Relaxed point defects in V3Mn5Si16 (Fmmm)

Each is one defect in a periodic cell, named by the atoms that it adds and removes. Nearby atoms may have rearranged, and its site needn't be the most stable one. Unless it was free, the lattice is the bulk crystal's, which may come from another functional.

As in place of one V atom (AsMn20Si64V11, net moment 11.3 μB), relaxed in r2SCAN:
96
Lattice="0 8.6899 0 -8.6884 -4.345 -7.4681 -8.6884 4.345 7.4681" pbc="T T T"
Si -8.735 -2.017 -6.253
Si -8.735 2.02 -6.253
Si -10.874 -2.193 -4.981
Si -6.513 -2.163 -4.961
Si -10.874 2.196 -4.981
Si -6.513 2.167 -4.961
Si -8.685 0.001 -4.934
Si -8.623 4.347 -4.832
V -8.69 -2.181 -3.761
V -8.69 2.184 -3.761
Mn -10.851 4.346 -3.772
V -4.347 -2.17 -3.736
Mn -10.848 0.001 -3.738
Mn -6.525 0.002 -3.743
V -4.347 2.172 -3.736
Mn -6.481 4.346 -3.72
Si -12.93 0.001 -2.545
Si -8.681 0.001 -2.494
Si -4.354 0.001 -2.511
Si -10.857 2.178 -2.523
Si -6.514 2.173 -2.512
Si -13.033 4.346 -2.499
Si -8.69 4.346 -2.46
Si -4.352 4.346 -2.48
Si -10.857 6.515 -2.524
Si -6.514 6.52 -2.512
Si -14.948 0.001 -1.244
Si -10.841 0.002 -1.206
Si -6.513 0.001 -1.206
Si -2.246 0.001 -1.21
Si -13.014 2.165 -1.224
Si -8.687 2.188 -1.216
Si -4.367 2.153 -1.218
Si -15.218 4.346 -1.206
Si -10.85 4.346 -1.201
Si -6.531 4.346 -1.196
Si -2.173 4.346 -1.209
Si -13.014 6.527 -1.224
Si -8.687 6.504 -1.216
Si -4.367 6.539 -1.218
Mn -12.961 0.001 0
V -8.684 0.001 -0.003
Mn -4.415 0.001 -0.005
Mn -15.215 2.157 0.001
Mn -10.858 2.173 -0.005
Mn -6.529 2.176 0.001
Mn -2.2 2.183 -0.005
V -13.037 4.346 -0.006
Mn -8.691 4.346 -0.002
V -4.348 4.346 0.003
Mn -0.006 4.346 -0.006
Mn -15.215 6.536 0.001
Mn -10.858 6.52 -0.005
Mn -6.529 6.517 0.001
Mn -2.2 6.51 -0.005
As -17.002 8.692 0.163
Si -13.012 2.164 1.218
Si -8.689 2.195 1.216
Si -4.373 2.158 1.217
Si -15.217 4.346 1.196
Si -10.848 4.346 1.197
Si -6.542 4.346 1.199
Si -2.177 4.346 1.209
Si -13.012 6.529 1.218
Si -8.689 6.497 1.216
Si -4.373 6.534 1.217
Si -10.838 8.691 1.194
Si -6.519 8.691 1.201
Si -2.342 8.691 1.162
Si -14.925 8.691 1.298
Si -10.863 2.175 2.507
Si -6.526 2.176 2.52
Si -13.036 4.346 2.489
Si -8.693 4.346 2.494
Si -4.364 4.346 2.489
Si -10.863 6.518 2.507
Si -6.526 6.517 2.52
Si -8.687 8.691 2.494
Si -4.392 8.691 2.513
Si -12.911 8.691 2.554
V -4.348 2.173 3.733
Mn -10.891 4.346 3.7
V -4.348 6.52 3.733
Mn -10.851 8.691 3.734
Mn -6.526 8.691 3.738
Mn -6.528 4.346 3.769
V -8.701 6.512 3.753
V -8.701 10.871 3.753
Si -8.793 4.347 4.904
Si -8.689 8.691 4.943
Si -10.888 6.512 4.956
Si -6.533 6.511 4.974
Si -10.888 10.871 4.956
Si -6.533 10.872 4.974
Si -8.752 6.634 6.237
Si -8.752 10.749 6.237

As in place of one Mn atom (AsMn19Si64V12, net moment 10.9 μB), relaxed in r2SCAN:
96
Lattice="0 8.6899 0 -8.6884 -4.345 -7.4681 -8.6884 4.345 7.4681" pbc="T T T"
V -8.684 4.334 -7.458
Si -8.694 -2.177 -6.259
Si -8.684 2.146 -6.255
Si -6.513 -1.922 -5.065
Si -10.86 -2.181 -4.959
Si -8.689 -0.006 -4.975
Si -10.87 2.155 -4.967
Si -8.842 4.297 -4.987
Si -6.515 2.145 -4.943
Mn -10.825 -0.016 -3.734
Mn -6.513 0.008 -3.733
V -8.708 2.143 -3.731
V -13.027 2.162 -3.735
Mn -10.896 4.335 -3.733
As -6.511 4.724 -3.745
V -13.024 6.515 -3.735
V -8.651 6.492 -3.733
V -4.376 6.492 -3.734
Si -13.017 -0.007 -2.512
Si -8.683 -0.005 -2.478
Si -4.339 -0.006 -2.491
Si -10.87 2.159 -2.502
Si -6.514 2.151 -2.519
Si -13.042 4.339 -2.498
Si -8.829 4.3 -2.474
Si -4.188 4.297 -2.478
Si -10.858 6.505 -2.51
Si -6.515 6.764 -2.403
Si -15.178 0.004 -1.235
Si -10.861 -0.014 -1.205
Si -2.188 -0.013 -1.198
Si -6.489 0.094 -1.15
Si -13.034 2.149 -1.226
Si -4.343 2.145 -1.21
Si -8.692 2.177 -1.206
Si -15.218 4.344 -1.227
Si -10.88 4.334 -1.184
Si -2.115 4.334 -1.184
Si -13.024 6.53 -1.227
Si -8.693 6.475 -1.202
Si -4.334 6.512 -1.207
Si -6.569 4.348 -1.102
Mn -15.208 2.2 -0.016
Mn -10.87 2.16 0.007
Mn -6.513 2.171 0.022
Mn -2.162 2.16 0.007
V -13.036 4.339 -0.007
Mn -8.717 4.331 0.014
V -4.343 4.333 -0.008
Mn -15.203 6.52 -0.017
Mn -10.846 6.505 -0.004
Mn -6.508 6.542 0.016
Mn -2.177 6.505 -0.005
Mn -12.999 8.677 -0.01
V -8.68 8.683 0.009
Mn -4.343 8.683 0.006
Si -15.146 8.7 1.1
Si -13.022 2.132 1.203
Si -4.34 2.146 1.225
Si -8.692 2.184 1.229
Si -10.855 4.331 1.207
Si -6.538 4.348 1.236
Si -2.151 4.332 1.2
Si -15.227 4.44 1.15
Si -13.025 6.523 1.21
Si -8.681 6.494 1.228
Si -4.345 6.533 1.223
Si -10.833 8.679 1.186
Si -6.498 8.687 1.228
Si -2.225 8.679 1.186
Si -10.857 2.161 2.512
Si -6.514 2.172 2.517
Si -13.033 4.341 2.481
Si -8.698 4.338 2.514
Si -4.339 4.338 2.495
Si -10.846 6.504 2.505
Si -6.512 6.515 2.519
Si -12.88 8.646 2.476
Si -8.673 8.684 2.5
Si -4.352 8.684 2.513
Mn -10.891 4.329 3.737
Mn -6.514 4.344 3.735
V -13.008 6.489 3.734
V -8.689 6.507 3.738
Mn -10.82 8.681 3.736
Mn -6.514 8.688 3.735
V -8.692 10.86 3.737
Si -8.689 4.338 4.975
Si -10.846 6.5 4.969
Si -6.515 6.516 4.952
Si -8.676 8.685 4.958
Si -10.856 10.854 4.961
Si -6.514 10.863 4.953
Si -8.683 6.534 6.247
Si -8.687 10.837 6.246
Mn -8.685 8.684 7.464

As in place of one Si atom (AsMn20Si63V12, net moment 9 μB), relaxed in r2SCAN:
96
Lattice="0 8.6899 0 -8.6884 -4.345 -7.4681 -8.6884 4.345 7.4681" pbc="T T T"
V -8.688 4.345 -7.465
Si -8.688 -2.092 -6.277
Si -8.688 2.092 -6.277
Si -10.873 -2.163 -4.961
Si -6.504 -2.163 -4.961
Si -10.873 2.163 -4.961
Si -6.504 2.163 -4.961
As -8.688 4.345 -4.965
Si -8.688 0 -4.942
V -4.344 -2.171 -3.734
Mn -10.851 0 -3.732
Mn -6.526 0 -3.732
V -8.688 2.188 -3.738
V -4.344 2.171 -3.734
Mn -10.872 4.345 -3.731
Mn -6.504 4.345 -3.731
V -8.688 6.502 -3.738
Si -13.032 0 -2.51
Si -8.688 0 -2.486
Si -4.345 0 -2.51
Si -10.863 2.174 -2.512
Si -6.514 2.174 -2.512
Si -13.037 4.345 -2.492
Si -4.339 4.345 -2.492
Si -10.863 6.516 -2.512
Si -6.514 6.516 -2.512
Si -8.688 4.345 -2.437
Si -15.19 0 -1.207
Si -10.874 0 -1.203
Si -6.503 0 -1.203
Si -2.187 0 -1.207
Si -13.032 2.154 -1.219
Si -8.688 2.18 -1.211
Si -4.344 2.154 -1.219
Si -15.222 4.345 -1.204
Si -10.856 4.345 -1.194
Si -6.521 4.345 -1.194
Si -2.155 4.345 -1.204
Si -13.032 6.536 -1.219
Si -8.688 6.51 -1.211
Si -4.344 6.536 -1.219
Mn -13.016 0 -0.004
V -8.688 0 0
Mn -4.361 0 -0.004
Mn -15.208 2.172 0.003
Mn -10.861 2.17 0
Mn -6.516 2.17 0
Mn -2.169 2.172 0.003
V -13.034 4.345 0.001
Mn -8.688 4.345 0.007
V -4.343 4.345 0.001
Mn -15.208 6.518 0.003
Mn -10.861 6.52 0
Mn -6.516 6.52 0
Mn -2.169 6.518 0.003
Si -13.026 2.155 1.217
Si -8.688 2.191 1.222
Si -4.351 2.155 1.217
Si -15.219 4.345 1.198
Si -10.844 4.345 1.203
Si -6.533 4.345 1.203
Si -2.157 4.345 1.198
Si -13.026 6.535 1.217
Si -8.688 6.499 1.222
Si -4.351 6.535 1.217
Si -15.128 8.69 1.18
Si -10.872 8.69 1.201
Si -6.505 8.69 1.201
Si -2.248 8.69 1.18
Si -10.859 2.173 2.512
Si -6.518 2.173 2.512
Si -13.029 4.345 2.495
Si -8.688 4.345 2.512
Si -4.348 4.345 2.495
Si -10.859 6.517 2.512
Si -6.518 6.517 2.512
Si -13.017 8.69 2.515
Si -8.688 8.69 2.497
Si -4.36 8.69 2.515
V -8.688 2.172 3.733
V -4.345 2.174 3.734
Mn -10.861 4.345 3.734
Mn -6.516 4.345 3.734
V -8.688 6.518 3.733
V -4.345 6.516 3.734
Mn -10.86 8.69 3.735
Mn -6.517 8.69 3.735
Si -8.688 4.345 4.972
Si -10.861 6.518 4.955
Si -6.516 6.518 4.955
Si -8.688 8.69 4.958
Si -10.861 10.862 4.955
Si -6.516 10.862 4.955
Si -8.688 6.526 6.24
Si -8.688 10.854 6.24
Mn -8.688 8.69 7.459
